Relaxed surfaces of Si11C12Ge (Pm)

Miller indices refer to the conventional cell with roughly a = 5.3 Å, b = 3.1 Å, c = 15.0 Å, beta = 90.0°. A slab's termination, or an adsorbate's site, needn't be the most stable one. Unless it was free, the lattice is the bulk crystal's, which may come from another functional.

A (100) slab (24 C, 2 Ge and 22 Si atoms), relaxed in r2SCAN+rVV10 with the first 18 atoms held:
48
Lattice="3.0621 0 0 0 15.0461 0 0 0 23.6299" pbc="T T F"
Si 1.531 2.517 10.49
C 1.531 4.408 10.493
Si 1.531 7.557 10.492
C 1.531 9.429 10.49
Si 1.531 12.541 10.493
C 1.531 14.415 10.494
C 0 1.878 11.328
Si 0 10.047 11.377
C 0 11.924 11.377
Si 0 15.044 11.367
Si 1.531 5.07 12.253
C 1.531 6.946 12.256
Ge 0 2.531 13.145
C 0 4.482 13.144
Si 0 7.551 13.145
C 0 9.426 13.145
Si 0 12.55 13.141
C 0 14.431 13.14
C 1.531 6.907 7.039
Si 1.531 5.205 7.114
C 0 4.388 7.71
Si 0 7.628 7.713
Ge 0 2.464 7.833
C 0 9.42 7.898
C 0 14.373 7.895
Si 0 12.636 8.04
Si 1.531 10.005 8.64
C 1.531 1.81 8.717
C 1.531 11.884 8.691
Si 1.531 14.976 8.659
Si 0 5.084 9.622
C 0 6.935 9.607
Si 1.531 0.032 14.044
Si 1.531 10.061 14.016
C 1.531 11.929 14.042
C 1.531 1.892 14.119
C 0 6.882 14.898
Si 0 4.999 14.969
Si 1.531 7.384 15.724
C 1.531 4.45 15.761
C 1.531 9.244 15.949
Si 1.531 12.502 15.888
C 1.531 14.377 15.875
Si 1.531 2.602 15.992
Si 0 0.161 16.487
Si 0 10.093 16.5
C 0 11.809 16.589
C 0 1.873 16.655

A (100) slab (24 C, 2 Ge and 22 Si atoms), relaxed in r2SCAN+rVV10 with the first 19 atoms held:
48
Lattice="3.0621 0 0 0 15.0461 0 0 0 23.6652" pbc="T T F"
Ge 0 2.53 10.482
C 0 4.481 10.48
Si 0 7.55 10.481
C 0 9.425 10.482
Si 0 12.549 10.478
C 0 14.431 10.477
C 1.531 1.857 11.412
Si 1.531 10.05 11.363
C 1.531 11.929 11.363
Si 1.531 15.037 11.371
Si 0 5.054 12.256
C 0 6.936 12.253
Si 1.531 2.517 13.13
C 1.531 4.408 13.133
Si 1.531 7.557 13.132
C 1.531 9.429 13.131
Si 1.531 12.541 13.133
C 1.531 14.415 13.134
C 0 1.878 13.968
Si 0 5.161 7.105
C 0 6.862 7.057
C 1.531 4.321 7.709
Si 1.531 7.641 7.69
C 1.531 9.428 7.847
Si 1.531 2.526 7.949
C 1.531 14.336 7.867
Si 1.531 12.593 8.015
C 0 1.807 8.559
Si 0 9.985 8.617
Si 0 14.939 8.612
C 0 11.869 8.692
Si 1.531 5.127 9.614
C 1.531 6.952 9.584
Si 0 0.028 14.009
Si 0 10.051 14.005
C 0 11.917 14.03
Si 1.531 5.021 14.932
C 1.531 6.893 14.863
Si 0 7.351 15.715
C 0 4.562 15.776
C 0 14.365 15.847
Si 0 12.484 15.867
Ge 0 2.639 16.033
C 0 9.217 15.958
Si 1.531 0.121 16.473
Si 1.531 10.075 16.496
C 1.531 11.794 16.574
C 1.531 1.818 16.721

A (110) slab (48 C, 4 Ge and 44 Si atoms), relaxed in r2SCAN+rVV10 with the first 36 atoms held:
96
Lattice="6.1238 0 0 -0.0019 15.0461 0 0 0 23.6509" pbc="T T F"
C 1.532 0.631 10.511
C 4.589 0.615 10.508
Si 1.531 2.505 10.51
Si 4.59 2.497 10.509
C 1.528 5.617 10.509
C 4.593 5.62 10.51
Si 1.529 7.49 10.509
Si 4.592 7.495 10.51
C 1.53 10.638 10.51
C 4.591 10.565 10.51
Si 1.527 12.529 10.509
Ge 4.592 12.516 10.51
C 0.003 8.11 11.396
C 3.057 8.101 11.391
Si 0.005 9.992 11.397
Si 3.055 9.977 11.39
Si 1.523 0.002 12.273
Si 4.598 0.009 12.281
C 1.531 3.122 12.278
C 4.591 3.117 12.277
Si 1.53 4.999 12.278
Si 4.591 4.996 12.277
C 1.487 13.168 12.254
C 4.632 13.189 12.301
C 0.001 0.631 13.162
C 3.058 0.615 13.16
Si 0 2.505 13.162
Si 3.059 2.497 13.16
C 3.062 5.62 13.162
C 6.121 5.617 13.161
Si 3.061 7.495 13.162
Si 6.122 7.489 13.161
C -0.001 10.638 13.162
C 3.06 10.565 13.161
Ge 3.061 12.516 13.162
Si 6.12 12.529 13.16
C 1.576 13.198 6.935
C 4.544 13.197 6.972
C 1.527 3.245 7.068
C 4.595 3.246 7.069
Si 1.523 4.963 7.15
Si 4.599 4.965 7.15
Si 1.536 14.903 7.154
Si 4.584 14.902 7.169
Ge 0.005 12.392 7.589
C 0 5.839 7.686
C 3.06 5.798 7.704
Si 3.052 12.453 7.67
C 0.002 0.665 7.778
C 3.059 0.681 7.786
Si 0 2.546 7.768
Si 3.061 2.556 7.771
Si 3.059 7.645 7.948
Si 0.001 7.73 7.905
C -0.001 10.459 7.862
C 3.06 10.606 7.892
Si 1.548 10.041 8.706
Si 4.571 10.028 8.696
C 1.54 8.162 8.774
C 4.581 8.154 8.766
C 3.062 3.125 9.613
C 6.122 3.123 9.61
Si 3.062 4.989 9.637
Si 6.122 4.994 9.63
C 0.044 13.142 9.59
C 3.013 13.141 9.57
Si 0.005 15.006 9.615
Si 3.051 15.009 9.616
C 1.525 8.105 14.047
Si 4.599 9.944 14.019
C 4.596 8.1 14.054
Si 1.522 9.965 14.056
C 6.101 13.204 14.946
Si 6.102 0.046 14.995
Si 3.075 0.053 15.013
C 0 3.176 14.967
C 3.057 3.17 14.967
Si 3.061 5.049 15.007
Si 6.12 5.051 15.008
C 3.068 13.223 15.045
Si 1.526 2.4 15.613
Si 4.592 2.41 15.603
Si 4.595 12.495 15.567
C 1.523 0.666 15.731
C 1.53 5.666 15.735
C 4.59 5.652 15.744
C 4.594 0.69 15.766
Si 1.529 7.464 15.949
C 1.528 10.675 15.899
C 4.592 10.718 15.936
Si 4.591 7.447 15.957
Ge 1.506 12.658 16.098
Si 0.012 9.874 16.513
Si 3.046 9.879 16.512
C 3.066 8.175 16.623
C 6.115 8.171 16.626

A (010) slab (48 C, 4 Ge and 44 Si atoms), relaxed in r2SCAN+rVV10 with the first 48 atoms held:
96
Lattice="5.3033 0 0 -0.0022 15.0461 0 0 0 24.6173" pbc="T T F"
Si 0.89 0.01 10.012
C 2.653 0.631 10.012
Si 2.652 2.505 10.012
C 0.881 3.117 10.012
Si 0.882 4.996 10.012
C 2.649 5.617 10.012
Si 2.65 7.49 10.012
C 4.414 8.101 10.012
Si 4.411 9.977 10.012
C 2.651 10.638 10.012
Si 2.648 12.529 10.012
C 0.929 13.189 10.012
Si 3.527 0.002 11.543
C 5.299 0.615 11.543
Si 5.3 2.497 11.543
C 3.535 3.123 11.543
Si 3.535 5 11.543
C 0 5.621 11.543
Si 0 7.496 11.543
C 1.771 8.11 11.543
Si 1.774 9.993 11.543
C -0.002 10.565 11.543
Ge 0 12.516 11.543
C 3.486 13.168 11.543
Si 0.89 0.01 13.074
C 2.653 0.631 13.074
Si 2.652 2.505 13.074
C 0.881 3.117 13.074
Si 0.882 4.996 13.074
C 2.649 5.617 13.074
Si 2.65 7.49 13.074
C 4.414 8.101 13.074
Si 4.411 9.977 13.074
C 2.651 10.638 13.074
Si 2.648 12.529 13.074
C 0.929 13.189 13.074
Si 3.527 0.002 14.605
C 5.299 0.615 14.605
Si 5.3 2.497 14.605
C 3.535 3.123 14.605
Si 3.535 5 14.605
C 0 5.621 14.605
Si 0 7.496 14.605
C 1.771 8.11 14.605
Si 1.774 9.993 14.605
C -0.002 10.565 14.605
Ge 0 12.516 14.605
C 3.486 13.168 14.605
C 0.923 13.243 6.846
C 2.641 0.712 6.945
C 2.643 5.65 6.894
C 2.658 10.672 6.894
C 0.884 3.196 6.956
C 4.399 8.172 6.969
Si 2.484 2.439 7.122
Si 2.823 7.385 7.124
Si 2.47 12.418 7.085
Si 1.057 14.967 7.106
Si 1.048 4.92 7.157
Si 4.232 9.899 7.157
Si 3.521 0.026 8.414
C 5.289 0.626 8.441
Si 5.301 2.514 8.419
Si 3.523 5.016 8.406
Si 0.005 7.519 8.431
C 1.765 8.135 8.443
Si 1.79 10.011 8.403
Ge 5.295 12.539 8.395
C 3.48 13.192 8.424
C 3.547 3.144 8.456
C 5.281 5.652 8.46
C 0.023 10.597 8.454
Si 0.881 0.028 16.208
C 2.632 0.655 16.163
Si 2.649 2.529 16.195
C 0.89 3.143 16.162
Si 0.87 5.016 16.213
C 2.629 5.646 16.154
Si 2.661 7.509 16.178
C 4.412 8.128 16.173
Si 4.429 9.999 16.222
C 2.675 10.667 16.166
Si 2.647 12.55 16.202
C 0.929 13.206 16.225
Si 5.13 2.431 17.495
Si 3.704 4.925 17.462
Si 0.176 7.395 17.494
Si 1.604 9.896 17.455
Si 3.688 14.969 17.482
C 1.765 8.168 17.635
Ge 5.155 12.415 17.616
C 5.279 0.7 17.668
C 3.536 3.201 17.663
C 5.298 5.658 17.724
C 3.494 13.242 17.685
C 5.297 10.579 17.762

A (310) slab (84 C, 7 Ge and 77 Si atoms), relaxed in r2SCAN+rVV10 with the first 72 atoms held:
168
Lattice="10.6072 0 0 -0.0011 15.0461 0 0 0 23.1682" pbc="T T F"
Si 4.415 0.002 10.046
C 6.185 8.101 10.05
Si 6.183 9.977 10.048
C 4.395 13.168 10.012
Si 9.726 0.01 10.059
C 2.652 0.631 10.055
C 7.953 0.615 10.05
Si 2.652 2.505 10.054
Si 7.954 2.497 10.051
C 4.42 3.122 10.054
C 9.722 3.117 10.052
Si 4.419 4.999 10.054
Si 9.722 4.996 10.052
C 2.65 5.617 10.052
C 7.955 5.62 10.054
Si 2.651 7.49 10.053
Si 7.955 7.495 10.054
C 0.886 8.11 10.058
Si 0.887 9.992 10.06
C 2.651 10.638 10.054
C 7.954 10.565 10.053
Si 2.65 12.529 10.051
Ge 7.955 12.516 10.055
C 9.746 13.189 10.094
C 1.743 13.168 11.543
Si 1.763 0.002 11.577
Si 7.074 0.009 11.59
C 0.001 0.631 11.586
C 5.301 0.615 11.581
Si 0 2.505 11.585
Si 5.302 2.497 11.582
C 1.768 3.122 11.585
C 7.07 3.117 11.583
Si 1.768 4.999 11.585
Si 7.07 4.996 11.583
C 5.304 5.62 11.585
C 10.606 5.617 11.583
Si -0.001 7.489 11.584
Si 5.303 7.495 11.585
C 3.533 8.101 11.581
C 8.841 8.11 11.589
Si 3.531 9.977 11.579
Si 8.842 9.992 11.591
C -0.001 10.638 11.585
C 5.302 10.565 11.584
Ge 5.303 12.516 11.586
Si 10.605 12.529 11.582
C 7.094 13.189 11.625
Si 4.423 0.009 13.121
Si 9.719 0.002 13.108
C 2.65 0.615 13.112
C 7.956 0.631 13.117
Si 2.65 2.496 13.113
Si 7.955 2.505 13.116
C 4.418 3.117 13.114
C 9.723 3.122 13.116
Si 4.418 4.996 13.114
Si 9.723 4.999 13.116
C 2.652 5.62 13.116
C 7.954 5.617 13.114
Si 2.651 7.495 13.116
Si 7.954 7.489 13.115
C 0.881 8.1 13.112
C 6.189 8.11 13.119
Si 0.88 9.976 13.11
Si 6.19 9.992 13.122
C 2.651 10.565 13.115
C 7.955 10.638 13.116
Ge 2.651 12.515 13.117
Si 7.953 12.529 13.113
C 9.698 13.168 13.074
C 4.442 13.189 13.156
C 2.662 5.655 6.935
C 7.956 5.656 6.932
C 2.657 10.577 6.885
C 7.948 10.674 6.945
C 4.486 13.242 6.936
C 9.656 13.246 6.924
C 2.681 0.694 6.987
C 7.959 0.719 6.986
C 4.419 3.197 6.994
C 9.719 3.202 6.996
C 0.888 8.149 7.008
C 6.204 8.195 7.024
Ge 2.83 12.411 7.044
Si 8.101 12.422 7.127
Si 2.826 2.426 7.163
Si 8.119 2.446 7.163
Si 4.253 4.921 7.197
Si 9.553 4.927 7.197
Si 2.48 7.391 7.164
Si 7.776 7.392 7.166
Si 1.055 9.872 7.193
Si 6.362 9.925 7.209
Si 4.273 14.967 7.162
Si 9.536 14.973 7.16
Si 7.072 0.029 8.449
Si 1.781 5.014 8.444
Si 7.084 5.021 8.449
Si 3.518 10.016 8.445
Si 8.82 9.996 8.438
Ge 0.007 12.54 8.447
Si 5.3 12.553 8.446
C 7.036 13.197 8.421
Si 1.783 0.028 8.457
C 0.015 0.634 8.484
C 5.319 0.65 8.496
Si -0.001 2.52 8.459
Si 5.304 2.528 8.464
C 1.758 3.139 8.493
C 7.059 3.149 8.501
C 0.022 5.647 8.506
C 5.324 5.653 8.501
Si 5.296 7.519 8.475
Si 10.6 7.511 8.479
C 3.539 8.139 8.49
C 8.843 8.126 8.483
C 10.585 10.596 8.493
C 5.274 10.671 8.498
C 1.805 13.203 8.482
Si 1.777 0.035 14.725
Si 7.077 0.02 14.703
C 0.012 0.635 14.677
C 5.321 0.646 14.679
Si 5.304 2.525 14.707
Si 10.605 2.521 14.705
C 1.758 3.139 14.672
C 7.059 3.148 14.668
Si 1.78 5.014 14.722
Si 7.084 5.019 14.721
C 5.324 5.649 14.661
C 0.021 5.65 14.668
Si 5.296 7.512 14.689
Si 10.6 7.517 14.695
C 3.544 8.135 14.685
C 8.838 8.129 14.68
Si 3.525 10.01 14.729
Si 8.813 10.002 14.727
C 10.578 10.598 14.676
C 5.282 10.668 14.672
Ge 10.597 12.54 14.737
Si 5.316 12.552 14.708
C 7.057 13.186 14.665
C 1.785 13.212 14.772
Si 2.829 2.436 16.007
Si 8.115 2.434 16.002
Si 4.255 4.924 15.969
Si 9.551 4.922 15.972
Si 2.482 7.386 16.002
Si 7.774 7.395 16.006
Si 1.067 9.899 15.97
Si 6.353 9.896 15.966
Si 2.846 12.41 16.039
Si 4.254 14.95 15.992
Si 9.553 14.987 16.021
Ge 8.088 12.423 16.131
C 2.681 0.707 16.183
C 7.958 0.704 16.178
C 4.424 3.202 16.176
C 9.715 3.195 16.17
C 2.659 5.651 16.234
C 7.959 5.658 16.236
C 0.906 8.173 16.154
C 6.186 8.169 16.152
C 2.645 10.669 16.229
C 4.419 13.214 16.178
C 7.96 10.581 16.281
C 9.728 13.272 16.31

A (010) slab (72 C, 6 Ge and 66 Si atoms), relaxed in r2SCAN+rVV10 with the first 48 atoms held:
144
Lattice="5.3033 0 0 -0.0022 15.0461 0 0 0 30.7414" pbc="T T F"
Si 0.89 0.01 13.074
C 2.653 0.631 13.074
Si 2.652 2.505 13.074
C 0.881 3.117 13.074
Si 0.882 4.996 13.074
C 2.649 5.617 13.074
Si 2.65 7.49 13.074
C 4.414 8.101 13.074
Si 4.411 9.977 13.074
C 2.651 10.638 13.074
Si 2.648 12.529 13.074
C 0.929 13.189 13.074
Si 3.527 0.002 14.605
C 5.299 0.615 14.605
Si 5.3 2.497 14.605
C 3.535 3.123 14.605
Si 3.535 5 14.605
C 0 5.621 14.605
Si 0 7.496 14.605
C 1.771 8.11 14.605
Si 1.774 9.993 14.605
C -0.002 10.565 14.605
Ge 0 12.516 14.605
C 3.486 13.168 14.605
Si 0.89 0.01 16.136
C 2.653 0.631 16.136
Si 2.652 2.505 16.136
C 0.881 3.117 16.136
Si 0.882 4.996 16.136
C 2.649 5.617 16.136
Si 2.65 7.49 16.136
C 4.414 8.101 16.136
Si 4.411 9.977 16.136
C 2.651 10.638 16.136
Si 2.648 12.529 16.136
C 0.929 13.189 16.136
Si 3.527 0.002 17.667
C 5.299 0.615 17.667
Si 5.3 2.497 17.667
C 3.535 3.123 17.667
Si 3.535 5 17.667
C 0 5.621 17.667
Si 0 7.496 17.667
C 1.771 8.11 17.667
Si 1.774 9.993 17.667
C -0.002 10.565 17.667
Ge 0 12.516 17.667
C 3.486 13.168 17.667
C 0.915 13.241 6.793
C 2.638 0.712 6.911
C 0.877 3.196 6.93
C 2.645 5.644 6.866
C 4.405 8.165 6.944
C 2.656 10.665 6.857
Si 2.46 12.413 7.04
Si 2.477 2.438 7.097
Si 1.049 4.919 7.136
Si 2.828 7.379 7.1
Si 4.23 9.891 7.126
Si 1.056 14.964 7.068
Ge 5.282 12.532 8.338
Si 3.522 0.021 8.376
C 5.289 0.624 8.406
Si 5.292 2.51 8.389
C 3.54 3.14 8.433
Si 3.526 5.011 8.377
C 5.282 5.65 8.441
Si 0.013 7.517 8.407
C 1.774 8.131 8.419
Si 1.788 10.005 8.366
C 0.022 10.593 8.42
C 3.471 13.188 8.378
C 0.907 13.184 9.939
Si 0.89 0.006 9.977
C 2.662 0.626 9.974
Si 2.643 2.503 9.992
C 0.864 3.112 9.983
Si 0.879 4.996 9.997
C 2.655 5.615 9.976
Si 2.665 7.49 9.993
C 4.434 8.107 9.987
Si 4.419 9.986 9.99
C 2.648 10.636 9.966
Si 2.636 12.525 9.968
Si 3.521 0.004 11.519
C 5.301 0.611 11.522
Si 5.301 2.498 11.525
C 3.53 3.122 11.529
Si 3.529 5.003 11.522
C -0.001 5.623 11.532
Si 0.002 7.501 11.528
C 1.778 8.114 11.526
Si 1.782 10 11.518
C 0.002 10.571 11.528
Ge 0.001 12.524 11.51
C 3.474 13.166 11.513
Si 0.882 0.01 19.224
C 2.652 0.628 19.214
Si 2.651 2.507 19.214
C 0.876 3.116 19.213
Si 0.877 5 19.219
C 2.649 5.62 19.207
Si 2.655 7.496 19.21
C 4.424 8.107 19.215
Si 4.422 9.987 19.228
C 2.655 10.643 19.215
Si 2.649 12.533 19.225
C 0.919 13.185 19.239
Si 3.535 4.999 20.741
Si 0.018 7.497 20.747
C 1.796 8.115 20.748
Si 3.521 0 20.756
C 0.001 0.606 20.77
Si 5.291 2.494 20.75
C 3.518 3.119 20.755
C 0.008 5.619 20.764
Si 1.782 9.999 20.753
C 5.3 10.565 20.787
Ge 5.29 12.516 20.797
C 3.46 13.165 20.783
C 2.631 0.653 22.318
Si 2.639 2.527 22.347
C 0.882 3.14 22.308
C 2.633 5.644 22.295
Si 2.672 7.506 22.323
C 4.423 8.123 22.32
C 2.676 10.665 22.326
Si 0.881 0.026 22.373
Si 0.875 5.012 22.364
Si 4.428 9.991 22.389
Si 2.637 12.546 22.376
C 0.921 13.204 22.407
Si 5.122 2.433 23.644
Si 3.706 4.925 23.605
Si 0.184 7.388 23.642
Si 1.604 9.889 23.611
Si 3.686 14.969 23.641
C 5.275 0.703 23.829
C 3.528 3.202 23.811
C 1.773 8.161 23.78
Ge 5.146 12.409 23.794
C -0.001 5.652 23.874
C 5.297 10.571 23.93
C 3.487 13.242 23.856

A (310) slab (132 C, 11 Ge and 121 Si atoms), relaxed in r2SCAN+rVV10 with the first 118 atoms held:
264
Lattice="10.6072 0 0 -0.0011 15.0461 0 0 0 29.292" pbc="T T F"
Si 1.763 0.002 11.577
Si 7.074 0.009 11.59
C 0.001 0.631 11.586
C 5.301 0.615 11.581
Si 0 2.505 11.585
Si 5.302 2.497 11.582
C 1.768 3.122 11.585
C 7.07 3.117 11.583
Si 1.768 4.999 11.585
Si 7.07 4.996 11.583
C 5.304 5.62 11.585
C 10.606 5.617 11.583
Si -0.001 7.489 11.584
Si 5.303 7.495 11.585
C 3.533 8.101 11.581
C 8.841 8.11 11.589
Si 3.531 9.977 11.579
Si 8.842 9.992 11.591
C -0.001 10.638 11.585
C 5.302 10.565 11.584
Ge 5.303 12.516 11.586
Si 10.605 12.529 11.582
C 7.094 13.189 11.625
Si 4.423 0.009 13.121
Si 9.719 0.002 13.108
C 2.65 0.615 13.112
C 7.956 0.631 13.117
Si 2.65 2.496 13.113
Si 7.955 2.505 13.116
C 4.418 3.117 13.114
C 9.723 3.122 13.116
Si 4.418 4.996 13.114
Si 9.723 4.999 13.116
C 2.652 5.62 13.116
C 7.954 5.617 13.114
Si 2.651 7.495 13.116
Si 7.954 7.489 13.115
C 0.881 8.1 13.112
C 6.189 8.11 13.119
Si 0.88 9.976 13.11
Si 6.19 9.992 13.122
C 2.651 10.565 13.115
C 7.955 10.638 13.116
Ge 2.651 12.515 13.117
Si 7.953 12.529 13.113
C 9.698 13.168 13.074
C 4.442 13.189 13.156
Si 7.067 0.002 14.639
C 5.304 0.631 14.648
C 10.605 0.615 14.643
Si 5.303 2.505 14.647
Si 10.605 2.496 14.644
C 1.766 3.116 14.645
C 7.071 3.122 14.647
Si 1.766 4.996 14.645
Si 7.071 4.999 14.647
C 0 5.62 14.647
C 5.302 5.616 14.645
Si -0.001 7.495 14.647
Si 5.302 7.489 14.646
C 8.836 8.1 14.642
Si 8.835 9.976 14.641
C -0.001 10.565 14.646
C 5.303 10.637 14.647
Ge -0.001 12.515 14.647
Si 5.301 12.528 14.644
C 7.046 13.167 14.605
Si 1.771 0.009 14.652
C 3.537 8.11 14.65
Si 3.538 9.992 14.653
C 1.79 13.189 14.687
C 4.394 13.167 16.136
Si 4.415 0.001 16.17
Si 9.726 0.009 16.183
C 2.652 0.63 16.179
C 7.953 0.614 16.174
Si 2.652 2.504 16.178
Si 7.953 2.496 16.175
C 4.419 3.122 16.178
C 9.722 3.116 16.176
Si 4.419 4.999 16.178
Si 9.722 4.995 16.176
C 2.65 5.616 16.176
C 7.955 5.62 16.178
Si 2.65 7.489 16.177
Si 7.955 7.495 16.178
C 0.885 8.109 16.181
C 6.184 8.1 16.173
Si 0.886 9.992 16.184
Si 6.183 9.976 16.171
C 2.651 10.637 16.178
C 7.954 10.564 16.177
Si 2.649 12.528 16.175
Ge 7.955 12.515 16.178
C 9.745 13.189 16.218
Si 1.763 0.001 17.701
Si 7.074 0.009 17.714
C 0 0.63 17.71
C 5.301 0.614 17.705
Si 0 2.504 17.709
Si 5.302 2.496 17.706
C 1.767 3.121 17.709
C 7.07 3.116 17.707
Si 1.767 4.999 17.709
Si 7.07 4.995 17.707
C 5.303 5.62 17.709
C 10.605 5.616 17.707
Si -0.001 7.489 17.708
Si 5.303 7.495 17.709
C 3.532 8.1 17.704
C 8.84 8.109 17.712
Si 3.531 9.976 17.702
Si 8.842 9.991 17.715
C -0.001 10.637 17.709
C 5.302 10.564 17.708
Ge 5.303 12.515 17.709
Si 10.605 12.528 17.706
C 1.742 13.167 17.667
C 2.659 5.645 6.924
C 7.953 5.646 6.922
C 2.662 10.564 6.864
C 7.952 10.663 6.926
C 4.497 13.235 6.909
C 9.662 13.239 6.897
C 2.685 0.689 6.971
C 7.96 0.714 6.972
C 4.425 3.192 6.986
C 9.723 3.197 6.987
C 0.883 8.138 7.001
C 6.199 8.184 7.017
Ge 2.842 12.4 7.009
Si 8.109 12.413 7.103
Si 4.276 14.959 7.146
Si 9.536 14.964 7.143
Si 2.832 2.42 7.152
Si 8.123 2.439 7.154
Si 4.252 4.915 7.19
Si 9.55 4.92 7.191
Si 2.475 7.38 7.155
Si 7.771 7.382 7.158
Si 1.06 9.861 7.179
Si 6.366 9.915 7.196
Si 1.782 0.018 8.434
Si 7.07 0.02 8.431
Si 0.008 2.51 8.444
Si 1.775 5.005 8.43
Si 7.078 5.012 8.437
Si 3.523 10.004 8.424
Si 8.824 9.987 8.419
Ge 0.02 12.529 8.415
Si 5.315 12.543 8.416
C 1.816 13.193 8.443
C 7.047 13.189 8.395
C 0.016 0.626 8.466
C 5.319 0.643 8.482
Si 5.312 2.519 8.452
C 1.764 3.132 8.483
C 7.066 3.142 8.494
C 0.017 5.64 8.5
C 5.321 5.647 8.495
Si 5.286 7.512 8.466
Si 10.591 7.504 8.471
C 3.531 8.129 8.481
C 8.836 8.118 8.474
C 10.589 10.588 8.475
C 5.278 10.664 8.481
Si 9.73 0.003 10.045
C 2.64 0.619 10.035
C 7.946 0.604 10.033
Si 2.658 2.499 10.047
Si 7.962 2.491 10.047
C 4.434 3.115 10.041
C 9.739 3.107 10.039
C 2.641 5.611 10.031
C 7.947 5.614 10.036
Si 2.636 7.487 10.05
C 0.866 8.112 10.05
C 6.164 8.102 10.042
Si 6.181 9.979 10.042
C 2.659 10.63 10.022
C 7.963 10.559 10.026
Si 2.665 12.519 10.008
Ge 7.966 12.514 10.031
C 4.418 13.161 9.972
Si 4.413 15.043 10.036
Si 4.418 4.997 10.051
Si 9.721 4.99 10.051
Si 7.942 7.492 10.051
Si 0.884 9.996 10.051
C 9.774 13.18 10.056
C 1.749 13.165 11.516
C 7.102 13.185 17.775
Si 2.656 2.489 19.244
Si 7.963 2.499 19.245
Si 4.417 4.99 19.239
Si 9.722 4.994 19.243
Si 2.635 7.49 19.243
Si 7.942 7.487 19.242
C 0.858 8.102 19.246
C 6.171 8.109 19.248
Si 0.873 9.982 19.244
C 9.728 13.161 19.239
Si 9.72 15.042 19.245
Si 4.422 0.002 19.256
C 2.637 0.6 19.257
C 7.947 0.621 19.257
C 4.433 3.106 19.251
C 9.74 3.114 19.253
C 2.641 5.612 19.26
C 7.946 5.611 19.257
Si 6.191 9.992 19.25
C 2.657 10.558 19.268
C 7.965 10.629 19.27
Ge 2.652 12.513 19.272
Si 7.976 12.519 19.274
C 4.462 13.178 19.316
Si 7.076 0.01 20.845
C 0.011 0.628 20.818
C 5.322 0.637 20.817
Si 0.006 2.511 20.843
Si 5.313 2.515 20.844
C 1.764 3.13 20.807
C 7.065 3.14 20.799
C 0.017 5.643 20.8
C 5.321 5.641 20.79
Si 5.287 7.504 20.819
Si 10.59 7.509 20.83
C 3.536 8.125 20.816
C 8.829 8.12 20.815
C 10.58 10.591 20.82
C 5.287 10.658 20.811
C 7.068 13.176 20.82
Si 1.775 0.025 20.872
Si 1.775 5.004 20.86
Si 7.078 5.01 20.857
Si 3.53 9.999 20.871
Si 8.817 9.99 20.873
Ge 0.002 12.531 20.897
Si 5.33 12.539 20.858
C 1.793 13.204 20.93
Si 2.836 2.429 22.141
Si 8.12 2.428 22.134
Si 4.253 4.917 22.099
Si 9.548 4.915 22.103
Si 2.479 7.375 22.134
Si 7.767 7.384 22.139
Si 1.071 9.887 22.108
Si 6.355 9.884 22.102
Si 4.257 14.94 22.131
Si 2.857 12.398 22.191
Si 9.552 14.98 22.163
C 2.685 0.701 22.323
C 7.958 0.699 22.315
C 4.43 3.196 22.308
C 9.719 3.19 22.304
C 0.902 8.161 22.286
C 6.179 8.157 22.281
Ge 8.095 12.413 22.286
C 4.43 13.205 22.326
C 2.657 5.64 22.368
C 7.954 5.647 22.37
C 7.963 10.569 22.425
C 2.65 10.656 22.372
C 9.734 13.266 22.463
